Relaxed structures from a DFT study of interstitial F next to interstitial O in SiGe (F-43m); an ordered alloy

They can include metastable forms, forms that only their symmetry keeps from distorting, and reference structures, such as a clean host or a free molecule. Many lattices were held, and may come from another functional. Learned potentials proposed many of the starting structures, and made any amorphous part.

A supercell with the defect (1 F, 108 Ge, 1 O and 108 Si atoms, charge +1), relaxed in r2SCAN:
218
Lattice="-0.0001 0 -16.6403 16.6402 0 0.0001 0 -16.6402 0" pbc="T T T"
Ge 11.102 -16.635 -16.637
Ge 2.772 -13.865 -16.637
Ge 8.326 -13.858 -16.636
Ge 13.87 -13.866 -16.638
Ge 5.548 -11.097 -16.637
Ge 11.096 -11.09 -16.637
Ge 2.778 -8.334 -16.628
Ge 11.097 -5.548 -16.638
Ge 16.627 -5.542 -16.628
Ge 13.864 -2.773 -16.637
Ge 5.577 -5.695 -16.466
Ge 2.622 -2.74 -16.461
Si 1.387 -15.256 -15.257
Si 6.936 -15.25 -15.253
Si 4.16 -12.481 -15.252
Si 15.254 -12.481 -15.253
Si 1.379 -9.713 -15.25
Si 12.478 -9.706 -15.253
Si 9.704 -6.932 -15.256
Si 15.246 -6.94 -15.25
Si 12.479 -4.159 -15.251
Si 9.71 -1.384 -15.252
Si 12.483 -15.25 -15.249
Si 9.709 -12.475 -15.248
Si 6.931 -9.712 -15.248
Si 6.949 -4.156 -15.23
Si 4.166 -1.37 -15.231
Si 15.248 -1.388 -15.249
Si 4.135 -7.021 -15.146
Si 1.297 -4.186 -15.144
Ge 2.778 -16.627 -13.858
Ge 8.323 -16.638 -13.867
Ge 13.868 -16.637 -13.864
Ge 0.001 -13.87 -13.87
Ge 5.55 -13.865 -13.865
Ge 11.096 -13.865 -13.864
Ge 2.773 -11.098 -13.864
Ge 8.323 -11.093 -13.863
Ge 13.865 -11.096 -13.869
Ge 11.09 -8.32 -13.87
Ge 16.637 -8.324 -13.864
Ge 8.334 -5.544 -13.857
Ge 13.862 -5.549 -13.864
Ge 5.547 -2.774 -13.859
Ge 11.096 -2.771 -13.864
Ge 5.553 -8.377 -13.805
Ge 2.757 -5.564 -13.822
Ge 16.582 -2.767 -13.803
Si 9.708 -15.252 -12.48
Si 15.255 -15.252 -12.481
Si 4.163 -15.248 -12.476
Si 1.385 -12.485 -12.483
Si 6.936 -12.481 -12.479
Si 12.481 -12.479 -12.48
Si 9.707 -9.704 -12.48
Si 15.248 -9.711 -12.481
Si 1.369 -6.95 -12.454
Si 6.935 -6.933 -12.476
Si 12.473 -6.935 -12.482
Si 4.158 -4.16 -12.471
Si 9.711 -4.157 -12.476
Si 1.387 -1.384 -12.476
Si 6.936 -1.384 -12.479
Si 12.48 -1.383 -12.479
Si 4.152 -9.742 -12.445
Si 15.216 -4.168 -12.444
Ge 0.002 -16.636 -11.093
Ge 5.55 -16.638 -11.093
Ge 11.095 -16.637 -11.093
Ge 2.773 -13.871 -11.096
Ge 8.324 -13.867 -11.093
Ge 13.869 -13.867 -11.096
Ge 5.549 -11.113 -11.077
Ge 11.094 -11.092 -11.095
Ge 16.638 -11.099 -11.097
Ge 2.769 -8.333 -11.082
Ge 8.324 -8.318 -11.092
Ge 13.862 -8.322 -11.097
Ge 16.628 -5.551 -11.082
Ge 5.547 -5.549 -11.09
Ge 11.089 -5.547 -11.096
Ge 2.771 -2.773 -11.09
Ge 8.323 -2.772 -11.092
Ge 13.847 -2.771 -11.074
Si 1.386 -15.251 -9.707
Si 6.935 -15.252 -9.708
Si 12.482 -15.251 -9.709
Si 4.16 -12.499 -9.711
Si 9.708 -12.478 -9.709
Si 15.253 -12.482 -9.708
Si 1.379 -9.72 -9.707
Si 6.935 -9.706 -9.711
Si 12.477 -9.707 -9.707
Si 4.159 -6.938 -9.709
Si 9.707 -6.932 -9.706
Si 15.239 -6.939 -9.707
Si 1.381 -4.161 -9.708
Si 6.934 -4.159 -9.709
Si 12.458 -4.161 -9.709
Si 4.16 -1.384 -9.709
Si 9.707 -1.384 -9.708
Si 15.254 -1.383 -9.711
Ge 8.323 -16.637 -8.323
Ge -0.001 -13.869 -8.319
Ge 5.551 -13.867 -8.322
Ge 11.095 -13.865 -8.324
Ge 2.768 -11.123 -8.339
Ge 8.322 -11.089 -8.324
Ge 13.865 -11.096 -8.323
Ge 5.548 -8.323 -8.325
Ge 11.09 -8.321 -8.32
Ge 16.626 -8.334 -8.331
Ge 2.767 -5.553 -8.328
Ge 13.836 -5.553 -8.34
Ge 8.319 -5.544 -8.321
Ge 5.547 -2.773 -8.325
Ge 11.092 -2.769 -8.32
Ge 16.637 -2.772 -8.324
Ge 2.775 0 -8.324
Ge 13.872 0.002 -8.324
Si 4.164 -9.748 -6.978
Si 1.371 -6.947 -6.961
Si 4.155 -4.163 -6.951
Si 15.209 -4.154 -6.979
Si 15.255 -15.254 -6.934
Si 4.154 -15.24 -6.945
Si 9.709 -15.25 -6.939
Si 1.383 -12.485 -6.931
Si 6.935 -12.471 -6.943
Si 12.48 -12.48 -6.935
Si 9.705 -9.705 -6.934
Si 15.248 -9.711 -6.933
Si 6.934 -6.933 -6.937
Si 12.473 -6.936 -6.932
Si 9.716 -4.163 -6.941
Si 1.385 -1.385 -6.938
Si 6.934 -1.384 -6.942
Si 12.488 -1.384 -6.943
Ge 5.562 -16.611 -5.569
Ge 11.113 -16.63 -5.564
Ge 8.33 -13.848 -5.563
Ge 5.547 -11.096 -5.55
Ge 2.75 -8.395 -5.625
Ge 5.522 -5.556 -5.562
Ge 16.563 -5.569 -5.628
Ge 2.763 -2.797 -5.562
Ge 8.344 -2.756 -5.56
Ge 13.864 -2.774 -5.55
Ge 2.772 -13.87 -5.542
Ge 13.871 -13.866 -5.55
Ge 11.095 -11.09 -5.55
Ge 16.636 -11.098 -5.546
Ge 8.316 -8.32 -5.545
Ge 13.862 -8.325 -5.546
Ge 11.09 -5.548 -5.541
Ge 0 -0.004 -5.547
Si 4.154 -7.046 -4.265
Si 1.271 -4.166 -4.269
Si 1.384 -15.261 -4.157
Si 6.949 -15.22 -4.174
Si 12.489 -15.246 -4.163
Si 4.16 -12.48 -4.163
Si 9.713 -12.471 -4.163
Si 15.254 -12.482 -4.16
Si 1.384 -9.716 -4.163
Si 6.932 -9.708 -4.161
Si 12.478 -9.706 -4.16
Si 9.7 -6.936 -4.155
Si 15.244 -6.936 -4.164
Si 6.971 -4.208 -4.198
Si 12.48 -4.159 -4.162
Si 9.742 -1.368 -4.172
Si 15.251 -1.387 -4.162
Si 4.119 -1.347 -4.206
Ge 2.584 -5.734 -3.069
Ge 5.941 -2.381 -3.095
Ge 13.869 -16.638 -2.775
Ge 8.47 -16.49 -2.822
Ge 0 -13.87 -2.77
Ge 5.551 -13.86 -2.774
Ge 11.151 -13.81 -2.781
Ge 2.772 -11.098 -2.774
Ge 8.324 -11.091 -2.775
Ge 13.886 -11.075 -2.776
Ge 0.005 -8.316 -2.775
Ge 5.534 -8.331 -2.776
Ge 11.092 -8.322 -2.769
Ge 13.863 -5.549 -2.774
Ge 11.101 -2.769 -2.774
Ge 16.63 -2.787 -2.776
Ge 2.774 -16.637 -2.748
Ge 8.326 -5.55 -2.743
O 3.804 -4.499 -2.444
Si 15.252 -15.254 -1.386
Si 4.169 -15.241 -1.384
Si 9.793 -15.165 -1.372
Si 1.386 -12.482 -1.388
Si 6.938 -12.476 -1.387
Si 12.514 -12.445 -1.38
Si 4.157 -9.716 -1.384
Si 9.706 -9.707 -1.385
Si 15.262 -9.698 -1.385
Si 1.388 -6.933 -1.362
Si 6.912 -6.943 -1.382
Si 12.479 -6.934 -1.387
Si 9.719 -4.15 -1.383
Si 15.244 -4.162 -1.385
Si 1.378 -1.407 -1.384
Si 12.484 -1.381 -1.386
Si 7.14 -1.183 -1.411
F 5.287 -3.016 -1.191
Si 4.128 -4.188 -0.902
Ge 5.56 -16.633 -0.016
Ge -0.001 -11.098 0
Ge 8.316 -8.323 0.001
Ge 13.864 -8.323 0.001
Ge 8.328 -2.763 -0.014
Ge 16.638 -0.004 -0.001
